Relaxed point defects in Cs2TeO4 (Pnma)

Each is one defect in a periodic cell, named by the atoms that it adds and removes. Nearby atoms may have rearranged, and its site needn't be the most stable one. Unless it was free, the lattice is the bulk crystal's, which may come from another functional.

One O vacancy (Cs16O31Te8, charge +2), loosely relaxed in r2SCAN:
55
Lattice="8.5537 -6.673 0 8.5537 6.673 0 0 0 11.719" pbc="T T T"
O 10.19 4.906 0.725
Cs 9.86 -5.038 0.923
O 10.34 -1.756 0.855
O 12.875 1.446 0.912
Cs 9.965 1.591 0.921
Te 6.027 1.669 0.876
O 4.207 1.651 0.967
Te 14.682 1.659 0.999
O 6.691 0.181 1.703
O 6.663 3.126 1.77
O 6.56 -3.47 1.875
O 15.432 0.245 1.884
Cs 12.988 -1.576 2.44
Cs 4.226 -1.588 2.474
Cs 8.659 4.602 3.155
Cs 8.57 -1.556 3.292
O 9.271 -4.44 3.964
O 11.413 2.913 4.15
O 11.27 -0.094 4.291
O 2.257 -0.323 4.528
O 8.805 1.566 4.485
Cs 5.956 1.609 4.688
Cs 14.334 1.981 4.698
Te 10.577 1.476 4.909
O 6.002 -1.593 5.062
Te 9.911 -5.583 5.194
O 6.286 4.869 5.206
O 8.214 -6.309 5.898
O 10.752 -4.829 6.6
Te 7.225 5.518 6.606
O 10.924 1.532 6.703
O 8.441 -1.747 6.812
Te 6.628 -1.565 6.781
Cs 2.918 -2.099 7.021
Cs 11.309 -1.649 7.061
O 8.44 4.383 7.292
O 6.098 0.019 7.519
O 5.875 -2.97 7.677
O 14.739 -0.322 7.821
Cs 8.552 1.564 8.517
Cs 8.39 -4.658 8.645
Cs 4.079 1.45 9.265
Cs 12.825 1.546 9.311
O 1.562 -0.28 9.886
O 10.483 3.426 9.913
O 10.443 -3.197 9.982
O 10.351 -0.246 10.027
Te 2.343 -1.685 10.759
O 12.841 -1.667 10.849
Cs 7.057 -1.631 10.844
O 4.148 -1.433 10.796
Cs 7.167 5.047 10.774
Te 11.021 -1.717 10.878
O 6.665 1.714 10.883
O 6.863 -4.929 11.047

One O vacancy (Cs16O31Te8, charge +1, atomic moments summing to 0.8 μB), loosely relaxed in r2SCAN:
55
Lattice="8.5537 -6.673 0 8.5537 6.673 0 0 0 11.719" pbc="T T T"
O 10.189 5.045 0.726
O 10.322 -1.674 0.837
O 12.893 1.485 0.914
O 4.276 1.722 0.938
Te 6.096 1.681 0.864
Cs 9.935 -5.038 1.006
Cs 9.997 1.624 0.957
Te 14.704 1.621 1.038
O 6.709 0.178 1.701
O 6.774 3.15 1.707
O 6.633 -3.508 1.888
O 15.381 0.22 1.993
Cs 12.886 -1.73 2.53
Cs 4.251 -1.634 2.487
Cs 8.62 4.803 3.214
Cs 8.529 -1.514 3.308
O 10.473 -3.763 3.894
O 11.096 3.066 4.108
O 11.182 0.084 4.158
O 2.48 0.04 4.285
O 8.637 1.515 4.798
Cs 5.713 1.596 4.813
Cs 14.156 1.793 4.816
Te 10.453 1.569 4.932
Te 10.251 -5.178 5.069
O 6.004 -1.72 5.051
O 14.478 -1.947 5.34
O 16.733 -0.061 5.791
O 2.711 1.871 6.561
Te 7.017 5.431 6.62
O 11.042 1.609 6.666
Te 6.578 -1.685 6.788
Cs 2.621 -1.866 6.936
O 8.397 -1.794 6.895
Cs 11.39 -1.618 6.937
O 8.003 4.172 7.478
O 5.866 -3.149 7.617
O 5.971 -0.146 7.564
O 14.578 -0.275 7.801
Cs 8.545 1.457 8.432
Cs 8.424 -4.846 8.545
Cs 4.123 1.521 9.278
Cs 12.812 1.616 9.312
O 1.679 -0.322 9.779
O 10.293 -3.226 10.043
O 10.4 -0.255 9.977
O 10.419 3.391 10.009
Cs 7.157 5.004 10.658
O 12.806 -1.828 10.804
Te 2.362 -1.7 10.768
Cs 7.069 -1.707 10.823
O 4.176 -1.55 10.839
Te 10.988 -1.744 10.854
O 6.732 1.659 10.869
O 6.913 -5.033 11.093

One interstitial O atom (Cs16O33Te8, charge -2), loosely relaxed in r2SCAN:
57
Lattice="8.5537 -6.673 0 8.5537 6.673 0 0 0 11.719" pbc="T T T"
O 10.123 -1.577 0.702
O 10.087 4.957 0.734
Cs 10.161 -5.244 0.893
O 12.867 1.927 0.864
Te 14.669 1.72 1.032
Cs 9.901 1.889 0.953
Te 6.041 1.766 1.067
O 4.332 2.38 1.082
O 15.104 0.133 1.822
O 7.053 3.096 1.807
O 6.72 -3.606 2.102
O 6.3 0.278 2.093
Cs 12.736 -1.662 2.504
Cs 4.091 -1.784 2.577
Cs 8.484 -1.555 3.272
Cs 8.558 5.105 3.342
O 2.53 0.311 4.009
O 10.736 3.05 4.026
O 10.767 -3.421 4.157
O 11.042 0.113 4.19
Te 10.336 -4.998 4.963
Cs 5.607 1.533 4.966
Te 10.304 1.573 5.001
Cs 14.194 1.618 4.964
O 8.539 -5.273 5.073
O 14.354 -1.7 5.111
O 8.502 1.36 5.132
O 5.827 -1.648 5.183
O 8.517 -1.951 6.46
O 2.551 1.678 6.623
O 11.083 1.716 6.649
O 8.365 4.677 6.637
Te 6.731 -1.785 6.767
Te 6.565 4.897 6.773
Cs 2.694 -1.697 6.94
Cs 11.351 -1.726 6.923
O 6.152 -3.292 7.613
O 14.681 -0.231 7.641
O 5.838 3.463 7.641
O 6.365 -0.296 7.758
Cs 8.535 -5.012 8.49
Cs 8.496 1.803 8.522
Cs 4.166 1.389 9.28
Cs 12.686 1.724 9.29
O 3.828 -2.022 9.513
O 10.246 -0.285 9.731
O 10.606 -3.195 9.95
O 1.506 -0.3 9.907
O 10.114 3.48 10.243
Cs 6.446 -1.61 10.717
Te 2.48 -1.621 10.793
Te 10.941 -1.605 10.786
Cs 7.329 5.019 10.877
O 12.729 -1.311 10.97
O 6.925 -4.866 11.115
O 6.692 1.485 11.1
O 3.798 -0.548 11.679

One interstitial O atom (Cs16O33Te8, charge -1, atomic moments summing to 0.9 μB), loosely relaxed in r2SCAN:
57
Lattice="8.5537 -6.673 0 8.5537 6.673 0 0 0 11.719" pbc="T T T"
O 10.072 -1.602 0.733
O 12.867 1.958 0.847
O 10.169 4.983 0.776
Cs 10.059 -5.12 0.889
Te 14.667 1.721 1.006
Te 6.046 1.762 1.013
Cs 9.919 1.802 0.965
O 4.304 2.282 1.016
O 15.074 0.149 1.838
O 7.002 3.131 1.753
O 6.778 -3.576 2.004
O 6.353 0.259 2.005
Cs 12.741 -1.701 2.521
Cs 4.147 -1.806 2.613
Cs 8.465 -1.542 3.332
Cs 8.524 5.107 3.342
O 2.507 0.274 4.006
O 10.755 -3.443 4.11
O 10.732 3.092 4.052
O 11.064 0.149 4.162
Te 10.339 -5.009 4.946
Cs 5.629 1.572 4.955
Te 10.317 1.589 4.998
Cs 14.207 1.596 4.959
O 8.544 -5.276 5.098
O 8.517 1.348 5.133
O 14.388 -1.681 5.159
O 5.824 -1.645 5.189
O 8.485 -1.959 6.562
O 2.583 1.678 6.593
O 11.097 1.72 6.648
O 8.397 4.694 6.696
Te 6.687 -1.779 6.799
Te 6.594 4.916 6.824
Cs 2.746 -1.694 6.869
Cs 11.331 -1.712 6.893
O 6.059 -3.281 7.622
O 14.706 -0.226 7.716
O 5.867 3.489 7.703
O 6.291 -0.284 7.767
Cs 8.528 -4.99 8.435
Cs 8.477 1.77 8.472
Cs 4.167 1.451 9.236
Cs 12.718 1.663 9.282
O 3.912 -1.953 9.685
O 10.176 -0.272 9.805
O 1.494 -0.286 9.924
O 10.519 -3.208 9.993
O 10.168 3.46 10.204
Te 2.397 -1.627 10.798
Cs 6.752 -1.612 10.786
Te 10.888 -1.618 10.814
Cs 7.152 5.022 10.812
O 12.68 -1.332 10.976
O 6.697 1.51 11.041
O 6.919 -4.929 11.083
O 3.88 -0.668 11.55

One interstitial Cs atom (Cs17O32Te8, charge +1), loosely relaxed in r2SCAN:
57
Lattice="8.5537 -6.673 0 8.5537 6.673 0 0 0 11.719" pbc="T T T"
Cs 9.482 -4.344 0.132
O 4.583 2.429 0.499
O 10.23 -1.524 0.657
O 10.124 4.841 0.711
Te 14.693 1.444 0.874
Te 6.244 1.773 0.888
Cs 10.005 1.755 0.998
O 12.905 1.76 0.963
O 6.984 -3.818 1.686
O 15.198 -0.09 1.708
O 6.094 0.229 1.864
O 7.136 3.021 1.863
Cs 3.083 0.493 1.959
Cs 12.82 -1.782 2.512
Cs 4.578 -2.436 2.648
Cs 8.579 -1.733 3.344
Cs 8.556 4.981 3.459
O 10.913 -3.881 3.805
O 11.003 0.035 4.031
O 10.886 3.001 3.983
O 2.405 -0.016 4.653
Te 10.382 1.51 4.908
Cs 14.207 1.44 5.034
Cs 5.704 1.582 4.994
Te 10.335 -5.033 5.108
O 14.502 -1.784 5.135
O 5.945 -1.732 5.116
O 8.573 1.436 5.076
O 8.518 -5.042 5.18
O 11.213 1.594 6.536
O 8.543 -1.81 6.625
O 11.1 -4.616 6.707
Te 6.733 -1.728 6.767
Te 6.656 4.914 6.823
O 8.476 4.856 6.801
Cs 2.862 -1.912 6.865
Cs 11.423 -1.62 6.924
O 14.637 -0.227 7.635
O 6.1 -3.171 7.693
O 6.195 -0.232 7.67
O 6.003 3.478 7.738
Cs 8.447 -5.04 8.294
Cs 8.561 1.761 8.314
Cs 4.263 1.626 9.182
Cs 12.834 1.68 9.167
O 10.704 -2.796 9.74
O 10.58 3.684 9.72
O 10.32 0.116 9.928
O 1.687 -0.046 10.077
Cs 6.995 -1.55 10.604
Cs 7.095 4.923 10.694
Te 2.374 -1.573 10.807
Te 11.068 -1.32 10.758
O 6.781 -5.228 10.879
O 12.854 -1.051 10.954
O 7.14 1.462 11.047
O 4.157 -1.314 11.1

O in place of one Cs atom (Cs15O33Te8, charge +1), loosely relaxed in r2SCAN:
56
Lattice="8.5537 -6.673 0 8.5537 6.673 0 0 0 11.719" pbc="T T T"
Cs 9.874 1.68 0.516
O 10.172 -1.669 0.628
O 12.773 1.602 0.705
O 10.165 5.027 0.651
Cs 9.946 -5.052 0.921
Te 14.58 1.646 0.919
O 4.249 1.568 1.073
Te 6.067 1.609 1.142
O 6.497 -3.535 1.864
O 15.128 0.203 1.891
O 6.673 0.136 2.041
O 6.628 3.084 2.06
Cs 12.745 -1.683 2.468
Cs 4.144 -1.64 2.538
Cs 8.554 -1.893 3.138
Cs 8.453 5.105 3.26
O 11.049 -3.562 4.105
O 2.315 0.144 4.073
O 10.373 2.985 4.064
O 10.646 -0.009 4.2
Cs 14.325 1.58 4.758
Cs 5.487 1.902 4.84
Te 10.379 -5.02 4.975
O 8.563 -4.904 5.089
O 14.409 -1.564 5.073
Te 10.358 1.521 5.11
O 5.861 -1.411 5.333
O 8.483 1.55 5.792
O 8.74 -1.882 6.245
O 11.451 1.669 6.536
O 2.616 1.589 6.626
O 8.449 5.037 6.569
Te 7.044 -1.507 6.701
Te 6.639 5.077 6.732
Cs 2.69 -1.672 6.904
Cs 11.536 -1.776 6.958
O 8.435 1.001 7.194
O 7.148 0.428 7.332
O 14.672 -0.073 7.6
O 5.956 3.628 7.602
O 6.356 -2.416 8.099
Cs 8.552 -5.019 8.414
Cs 12.875 1.736 9.193
Cs 4.412 1.689 9.306
O 10.669 -0.28 9.769
O 10.609 3.628 9.792
O 10.415 -3.234 9.854
O 1.913 -0.091 9.862
Cs 7.171 4.811 10.637
Te 11.056 -1.772 10.743
Te 2.497 -1.568 10.766
O 6.917 -5.006 11.039
O 12.848 -1.975 11.001
Cs 7.196 -1.614 10.99
O 4.3 -1.455 11.017
O 6.833 1.632 11.201

O in place of one Cs atom (Cs15O33Te8, charge -1), loosely relaxed in r2SCAN:
56
Lattice="8.5537 -6.673 0 8.5537 6.673 0 0 0 11.719" pbc="T T T"
O 10.195 -1.754 0.708
O 12.875 1.733 0.717
O 10.259 4.955 0.727
Te 6.207 1.622 0.752
Cs 9.99 1.626 0.946
O 4.387 1.66 0.865
Te 14.684 1.678 0.923
Cs 10.007 -5.032 0.962
O 6.871 0.116 1.535
O 6.922 3.129 1.491
O 15.219 0.152 1.774
O 6.716 -3.548 1.87
Cs 12.913 -1.92 2.522
Cs 4.347 -1.489 2.515
Cs 8.529 4.828 3.325
Cs 8.509 -1.55 3.376
O 2.241 0.201 3.871
O 11.267 0.18 3.97
O 11.196 3.168 4.04
O 10.855 -3.487 4.089
O 8.735 1.584 4.612
Te 10.54 1.64 4.797
Cs 14.272 1.657 4.795
Te 10.341 -5.037 4.905
O 14.564 -1.399 5.028
O 8.532 -5.024 5.128
O 5.831 -1.79 5.152
O 11.101 1.604 6.543
O 8.441 -1.644 6.649
O 2.556 1.501 6.557
O 8.432 4.66 6.595
Cs 11.322 -1.685 6.744
Te 6.644 4.958 6.712
Te 6.626 -1.769 6.794
Cs 2.809 -1.693 6.755
O 5.568 3.356 6.964
O 6.166 -3.323 7.639
O 14.698 -0.242 7.662
O 6.01 -0.402 7.827
Cs 8.479 1.554 8.145
O 6.337 3.714 8.295
Cs 8.559 -5.044 8.362
Cs 4.226 1.584 9.09
Cs 12.82 1.601 9.179
O 10.458 -3.159 9.836
O 1.761 -0.27 9.883
O 10.329 -0.199 9.908
O 10.356 3.434 9.894
Cs 7.126 -1.707 10.673
O 6.781 1.575 10.738
Te 2.403 -1.743 10.755
O 4.223 -1.698 10.793
Te 10.974 -1.676 10.772
Cs 7.161 5.06 10.79
O 12.786 -1.587 10.912
O 6.958 -4.966 11.006

O in place of one Te atom (Cs16O33Te7, charge -2), loosely relaxed in r2SCAN:
56
Lattice="8.5537 -6.673 0 8.5537 6.673 0 0 0 11.719" pbc="T T T"
O 10.237 5.078 0.628
O 10.272 -1.616 0.79
Te 6.266 1.621 0.795
Te 14.821 1.502 0.961
O 13.002 1.581 1.031
Cs 10.102 1.675 1.007
O 4.497 1.834 1.182
O 7.195 3.059 1.434
O 6.897 0.077 1.533
O 6.991 -3.742 1.839
O 15.395 -0.031 1.772
Cs 10.198 -5.307 2
Cs 4.379 -1.835 2.373
Cs 12.904 -1.837 2.537
Cs 8.629 -1.681 3.354
Cs 8.801 4.769 3.402
O 2.69 -0.315 3.827
O 11.314 2.913 3.984
O 11.096 -0.034 4.093
O 10.951 -3.493 4.41
Cs 4.808 1.372 4.624
O 8.749 1.653 4.838
Te 10.565 1.521 4.892
Cs 14.53 1.758 4.885
O 14.486 -1.573 5.016
O 6.213 -1.878 5.107
O 10.181 -4.457 5.236
O 8.907 -3.857 5.556
Cs 2.616 -1.294 6.359
O 10.93 -4.714 6.469
O 11.193 1.534 6.61
Te 6.535 5.016 6.736
O 8.333 4.736 6.775
Cs 11.067 -1.752 6.863
Te 6.525 -1.535 6.872
O 8.22 -1.013 7.28
O 5.397 -0.19 7.364
O 14.726 -0.048 7.525
O 5.716 3.692 7.686
O 6.158 -3.059 7.81
Cs 8.464 1.824 8.197
Cs 8.562 -4.965 8.38
Cs 4.047 1.728 9.123
Cs 12.827 1.722 9.141
O 1.775 -0.328 9.653
O 10.299 -2.963 9.841
O 10.365 3.382 9.986
O 10.506 -0.026 10.051
Cs 7.185 -1.798 10.729
Te 2.405 -1.703 10.672
O 6.601 1.527 10.716
Cs 7.181 4.985 10.657
O 4.228 -1.669 10.757
Te 10.999 -1.6 10.833
O 6.825 -5.155 10.937
O 12.814 -1.751 10.928

O in place of one Te atom (Cs16O33Te7, charge -4), loosely relaxed in r2SCAN:
56
Lattice="8.5537 -6.673 0 8.5537 6.673 0 0 0 11.719" pbc="T T T"
O 10.19 5.36 0.55
O 4.405 1.921 0.734
O 10.261 -1.858 0.793
Te 6.208 1.692 0.832
Te 14.701 1.526 0.886
Cs 9.963 1.718 1.086
O 12.898 1.589 1.176
O 6.935 -3.665 1.594
O 15.299 -0.039 1.6
O 6.685 0.114 1.616
O 6.949 3.102 1.724
Cs 10.398 -5.175 2.216
Cs 4.339 -1.981 2.352
Cs 12.866 -1.695 2.605
Cs 8.625 5.441 3.612
Cs 8.635 -2.491 3.8
O 2.989 -0.323 3.788
O 10.675 0.081 4.02
O 10.685 3.043 3.954
O 11.607 -3.272 4.499
Cs 5.253 1.417 4.684
O 7.957 -5.137 4.76
Cs 13.992 1.594 4.792
Te 10.181 1.588 4.935
O 14.441 -1.714 5.213
O 8.384 1.604 5.24
O 11.057 -4.346 5.32
O 5.874 -1.868 5.289
Cs 2.83 -1.126 6.265
O 11.043 1.612 6.558
O 3.193 2.217 6.621
O 8.465 -1.614 6.83
Cs 11.426 -1.617 6.837
O 8.474 5.07 6.808
Te 6.647 -1.713 6.935
Te 6.654 5.08 6.863
Cs 8.841 -4.988 7.373
O 6.031 -0.197 7.74
O 14.561 -0.096 7.686
O 6.156 3.679 7.922
O 6.193 -3.142 7.97
Cs 8.474 1.685 8.342
Cs 12.7 1.733 9.115
Cs 4.217 1.754 9.146
O 1.939 -0.305 9.462
O 10.465 -2.935 9.706
O 10.244 3.445 10.073
O 10.262 -0.038 10.206
Te 2.386 -1.628 10.633
Cs 7.176 5.079 10.674
Cs 7.171 -1.862 10.786
O 4.201 -1.795 10.778
Te 10.966 -1.604 10.845
O 15.103 1.532 10.825
O 12.783 -1.452 10.918
O 6.923 1.684 10.867

O in place of one Te atom (Cs16O33Te7, charge -1, atomic moments summing to 0.8 μB), relaxed in r2SCAN:
56
Lattice="8.5537 -6.673 0 8.5537 6.673 0 0 0 11.719" pbc="T T T"
O 10.245 5.167 0.661
O 10.273 -1.721 0.8
Te 6.243 1.575 0.831
Te 14.855 1.496 0.951
Cs 10.114 1.635 1.023
O 13.041 1.619 1.074
O 4.489 1.743 1.303
O 6.927 0.038 1.533
O 7.158 3.026 1.454
O 15.424 -0.047 1.746
O 7.061 -3.767 1.829
Cs 10.18 -5.232 1.967
Cs 4.499 -1.905 2.321
Cs 12.879 -1.781 2.52
Cs 8.634 4.691 3.349
Cs 8.66 -1.65 3.361
O 2.636 -0.238 3.853
O 11.276 3.042 4.021
O 11.095 0.085 4.081
O 11.008 -3.532 4.369
Cs 5.051 1.611 4.784
O 8.715 1.741 4.8
Te 10.532 1.621 4.896
Cs 14.53 1.756 4.901
O 14.512 -1.624 4.987
O 6.185 -1.831 5.056
O 10.228 -4.478 5.194
O 8.961 -3.875 5.515
O 10.975 -4.742 6.423
Cs 2.595 -1.269 6.441
O 11.134 1.619 6.621
Te 6.541 4.994 6.718
Cs 11.033 -1.739 6.842
Te 6.491 -1.538 6.834
O 8.346 4.769 6.768
O 8.18 -1.011 7.262
O 5.345 -0.214 7.343
O 14.679 -0.09 7.515
O 5.744 3.615 7.604
O 6.123 -3.091 7.723
Cs 8.474 1.808 8.258
Cs 8.559 -4.994 8.361
Cs 4.043 1.746 9.122
Cs 12.809 1.699 9.158
O 1.849 -0.366 9.618
O 10.286 -2.994 9.821
O 10.457 -0.059 10.094
O 10.344 3.376 10.063
Cs 7.196 -1.79 10.665
Te 2.417 -1.709 10.714
O 6.528 1.514 10.745
Cs 7.167 4.948 10.656
O 4.238 -1.733 10.828
Te 10.98 -1.644 10.836
O 6.835 -5.163 10.923
O 12.798 -1.769 10.913

O in place of one Te atom (Cs16O33Te7, charge -3, atomic moments summing to 0.9 μB), loosely relaxed in r2SCAN:
56
Lattice="8.5537 -6.673 0 8.5537 6.673 0 0 0 11.719" pbc="T T T"
O 10.191 5.388 0.567
O 4.378 1.913 0.744
O 10.259 -1.887 0.781
Te 6.182 1.682 0.843
Te 14.673 1.552 0.92
Cs 9.932 1.698 1.082
O 12.873 1.628 1.234
O 6.893 -3.636 1.642
O 6.641 0.108 1.644
O 15.288 0.007 1.665
O 6.925 3.092 1.735
Cs 10.304 -5.104 2.073
Cs 4.308 -1.926 2.396
Cs 12.857 -1.725 2.58
Cs 8.643 5.42 3.604
Cs 8.65 -2.374 3.747
O 2.993 -0.174 3.824
O 10.722 0.092 4.019
O 10.734 3.049 3.957
O 11.526 -3.408 4.452
O 8.096 -5.089 4.745
Cs 5.327 1.457 4.69
Cs 14.068 1.605 4.794
Te 10.215 1.595 4.933
O 11 -4.501 5.236
O 14.441 -1.722 5.194
O 8.42 1.62 5.223
O 5.876 -1.876 5.267
Cs 2.842 -1.169 6.38
O 11.101 1.613 6.539
O 3.105 2.088 6.529
Cs 11.423 -1.67 6.823
O 8.47 -1.619 6.807
Te 6.656 5.067 6.846
O 8.475 5.08 6.778
Te 6.652 -1.702 6.912
Cs 8.794 -4.986 7.492
O 14.576 -0.083 7.63
O 6.023 -0.182 7.699
O 6.188 -3.131 7.944
O 6.149 3.673 7.908
Cs 8.491 1.675 8.353
Cs 12.704 1.722 9.127
Cs 4.225 1.75 9.148
O 1.981 -0.321 9.463
O 10.491 -2.94 9.684
O 10.249 3.452 10.099
O 10.271 -0.049 10.206
Te 2.4 -1.629 10.661
Cs 7.168 5.069 10.705
O 4.21 -1.798 10.825
Cs 7.171 -1.846 10.792
Te 10.973 -1.615 10.84
O 12.789 -1.46 10.932
O 15.085 1.545 10.862
O 6.897 1.668 10.877

O in place of one Te atom (Cs16O33Te7, charge +1, atomic moments summing to 0.9 μB), loosely relaxed in r2SCAN:
56
Lattice="8.5537 -6.673 0 8.5537 6.673 0 0 0 11.719" pbc="T T T"
O 10.152 -1.768 0.7
O 10.152 5.128 0.69
O 12.884 1.654 0.792
O 4.305 1.684 0.891
Cs 9.997 1.678 0.922
Cs 9.959 -5.007 0.985
Te 6.129 1.681 0.982
Te 14.698 1.679 0.971
O 6.674 -3.511 1.905
O 6.695 0.191 1.877
O 15.257 0.207 1.904
O 6.705 3.168 1.873
Cs 4.249 -1.659 2.481
Cs 12.816 -1.655 2.467
Cs 8.523 -1.628 3.349
Cs 8.556 4.987 3.348
O 10.975 0.172 4.003
O 10.984 3.141 4.002
O 10.95 -3.858 4.162
O 2.522 0.466 4.159
O 9.195 -5.027 4.844
O 2.076 1.608 4.882
Cs 5.722 1.655 4.924
Te 10.407 1.658 4.907
Cs 14.212 1.674 4.949
O 8.592 1.661 5.067
O 5.831 -1.693 5.151
O 14.384 -1.635 5.151
O 2.565 1.648 6.208
O 8.459 -1.654 6.603
O 11.218 1.656 6.552
O 8.462 4.993 6.598
Cs 2.782 -1.707 6.844
Te 6.643 -1.672 6.794
Te 6.646 5.012 6.792
Cs 11.322 -1.628 6.873
O 6.132 -3.182 7.691
O 6.062 -0.202 7.71
O 14.704 -0.15 7.694
O 6.06 3.541 7.704
Cs 8.59 -4.996 8.327
Cs 8.542 1.665 8.362
Cs 4.31 1.663 9.271
Cs 12.835 1.674 9.251
O 10.439 -3.135 9.79
O 1.886 -0.207 9.768
O 10.375 -0.174 9.932
O 10.374 3.51 9.936
Cs 7.104 -1.66 10.746
Cs 7.108 5.007 10.741
Te 10.963 -1.685 10.775
Te 2.41 -1.647 10.767
O 4.225 -1.666 10.944
O 12.779 -1.667 10.944
O 6.901 1.678 11.039
O 6.975 -4.98 11.056

Te in place of one O atom (Cs16O31Te9, charge -2), loosely relaxed in r2SCAN:
56
Lattice="8.5537 -6.673 0 8.5537 6.673 0 0 0 11.719" pbc="T T T"
Cs 10.036 -5.01 0.717
O 10.38 -1.657 0.733
O 4.352 1.632 0.661
O 10.388 4.98 0.731
Te 6.15 1.662 0.94
O 13.034 1.651 0.94
Cs 10.215 1.661 1.028
Te 14.896 1.657 1.1
O 6.541 -3.139 1.287
O 15.106 -0.219 1.284
O 6.67 0.184 1.865
O 6.625 3.151 1.872
Cs 4.321 -1.757 2.562
Cs 12.866 -1.56 2.565
Cs 8.551 -1.572 3.234
Cs 8.542 4.878 3.227
Te 7.827 -5.003 3.536
O 10.912 0.208 4.178
O 10.93 3.148 4.201
O 11.391 -3.54 4.374
O 2.855 0.228 4.376
Cs 5.547 1.679 4.903
O 8.414 1.689 4.953
Te 10.228 1.676 5.019
Te 10.533 -4.997 5.158
O 5.887 -1.7 5.193
O 14.433 -1.64 5.193
Cs 13.659 1.69 5.601
O 8.545 -1.677 6.647
O 10.86 1.661 6.735
O 8.542 5.047 6.651
Te 6.732 -1.668 6.809
Cs 2.898 -1.546 6.85
O 2.841 1.682 6.841
Te 6.728 5.02 6.806
Cs 11.451 -1.768 6.851
O 6.176 -0.181 7.706
O 14.714 -0.186 7.745
O 6.187 3.534 7.714
O 6.178 -3.134 7.755
Cs 8.578 -5.008 8.443
Cs 8.483 1.668 8.489
Cs 4.345 1.676 9.243
Cs 12.998 1.673 9.57
O 10.227 -3.038 9.846
O 1.689 -0.3 9.846
O 10.407 -0.06 9.984
O 10.399 3.392 9.981
O 12.781 -1.765 10.574
O 4.233 -1.602 10.566
Te 2.428 -1.721 10.722
Cs 7.136 -1.749 10.697
Te 10.977 -1.625 10.725
Cs 7.137 5.072 10.689
O 7.065 -5.013 11.081
O 7.037 1.68 11.06

Te in place of one O atom (Cs16O31Te9, charge -1, atomic moments summing to 0.7 μB), loosely relaxed in r2SCAN:
56
Lattice="8.5537 -6.673 0 8.5537 6.673 0 0 0 11.719" pbc="T T T"
Cs 10.056 -5.006 0.615
O 4.333 1.623 0.623
O 10.35 -1.661 0.752
O 10.349 4.995 0.752
Te 6.128 1.66 0.908
O 12.986 1.654 0.885
Cs 10.105 1.657 0.993
Te 14.823 1.672 1.026
O 6.654 -3.232 1.478
O 15.234 -0.09 1.497
O 6.657 0.184 1.836
O 6.603 3.154 1.837
Cs 4.298 -1.714 2.553
Cs 12.852 -1.584 2.558
Cs 8.551 -1.497 3.285
Cs 8.546 4.765 3.281
Te 8.104 -5.057 3.765
O 10.966 0.202 4.168
O 10.995 3.146 4.2
O 11.51 -3.526 4.365
O 2.987 0.226 4.377
Cs 5.663 1.684 4.918
O 8.481 1.693 4.928
Te 10.292 1.671 5.014
Te 10.618 -4.994 5.051
O 5.863 -1.723 5.182
O 14.413 -1.625 5.186
Cs 13.68 1.692 5.529
O 8.522 -1.684 6.613
O 8.521 5.045 6.623
O 10.91 1.646 6.735
Te 6.71 -1.679 6.798
O 2.636 1.689 6.831
Te 6.708 5.03 6.801
Cs 11.428 -1.739 6.87
Cs 2.873 -1.573 6.865
O 6.163 -0.19 7.7
O 14.697 -0.181 7.745
O 6.173 3.541 7.713
O 6.161 -3.14 7.753
Cs 8.549 -5.006 8.387
Cs 8.483 1.668 8.453
Cs 4.307 1.674 9.215
Cs 12.898 1.676 9.434
O 10.233 -3.047 9.856
O 1.688 -0.287 9.857
O 10.374 -0.079 9.998
O 10.356 3.414 9.996
O 12.776 -1.74 10.632
O 4.217 -1.628 10.624
Te 2.406 -1.711 10.748
Cs 7.113 -1.716 10.716
Te 10.965 -1.633 10.75
Cs 7.114 5.054 10.722
O 6.97 -5.006 11.03
O 7.016 1.68 11.029
